Trigonal RbAlC2O6 from first principles

This crystal was derived from KAlC2O6 (R-3; itself a constructed crystal) by replacing K by Rb.

VASP relaxed the cell in r2SCAN, with PBE PAW potentials (C, O, Al, Rb_sv), a 520 eV cutoff, Gaussian smearing of 0.02 eV. That geometry also served for the hybrid HSE06 (VASP).

Computing times, on virtual CPUs of a shared Intel Xeon server
Method | k-points | One run
r2SCAN (VASP) | 7×7×7 | 3.8 min on 1 CPU
r2SCAN-L (VASP) | 7×7×7 | 2.2 min on 1 CPU
mBJ (VASP) | 7×7×7 | 4.7 min on 1 CPU
HSE06 (VASP) | 4×4×4 | 3.4 min on 12 CPUs
DD-r2SCANH (VASP) | 4×4×4 | 3.1 min on 12 CPUs
HSE06+BSE (VASP) | 6×6×6 | 19 min on 16 CPUs
One run is the wall time to compute the 10-atom cell from scratch, at fixed geometry with those k-points, plus any analysis of its bands, orbitals and charges, which differs between methods. One run of DD-r2SCANH (VASP) leaves out the run for its permittivity. The time of a method with +BSE in its name includes its semilocal bands and screening, but not the run whose gap it borrows.

The formation energy's elemental references include diamond-cubic C. For the thermal conductivity, force constants were fitted to randomly displaced supercells, with k-meshes of their own, for the phonons' Boltzmann equation with three-phonon, four-phonon and isotope scattering. The crystal is perfect, ordered and at its 0 K volume, and conduction and scattering by electrons are left out. With r2SCAN or PBEsol, half of about 90 measured crystals came within a fifth and nine in ten within a factor of 2, not counting the softest and most anharmonic, for which no value is given. Heat that tunnels between modes is added, by Wigner's formula. Where no program gave Born charges under r2SCAN, PBEsol's were used, which in eleven tests changed a value by up to 4%. A learned potential lacks long-range dipole forces, and is typically 10 to 25% from DFT.

Band gap (eV): r2SCAN gives 5.34, HSE06 gives 6.71
Formation energy (eV/atom): r2SCAN gives −2.118
Volume per atom (Å³): r2SCAN gives 12.18
Mean lattice thermal conductivity at 300 K (W/(m K)): r2SCAN gives 4.33

In r2SCAN the gap is indirect; the valence edge is mainly O p; the conduction edge is mainly C p and O p. The hybrid DD-r2SCANH in the program VASP disagrees on the band gap, giving 9.33 eV. Excitons were added by the Bethe-Salpeter equation (HSE06+BSE, in VASP), on PBEsol bands moved rigidly to the gap of HSE06. In tests, such excitons' binding energies lay up to 35% above those of published calculations. The ions are held still. In a polar crystal their screening weakens the real binding, at times severalfold if it is well under 1 eV. The equation's k-mesh and limited bands can put its refractive index 5% off, or 10% near the absorption edge. HSE06's gap is often 1 to 3 eV too narrow in a wide-gap crystal, and about 1 eV in a thin film, which puts the excitons too low by as much, and an index up to 15% too high. In HSE06+BSE, the lowest direct exciton's binding energy is 3.11 eV, the lowest bright exciton's energy is 5.89 eV and the mean refractive index at 589 nm is 1.67. The binding energy counts from the smallest direct gap, and that exciton is dark or weak.

At 0 K, r2SCAN finds no imaginary vibration at the zone centre.

data_RbAlC2O6
_symmetry_space_group_name_H-M 'R-3'
_symmetry_Int_Tables_number 148
_cell_length_a 4.725
_cell_length_b 4.725
_cell_length_c 18.903
_cell_angle_alpha 90
_cell_angle_beta 90
_cell_angle_gamma 120
loop_
_atom_site_label
_atom_site_fract_x
_atom_site_fract_y
_atom_site_fract_z
C1 0 0 0.2223
O1 0.4358 0.0329 0.1088
Al1 0 0 0.5
Rb1 0 0 0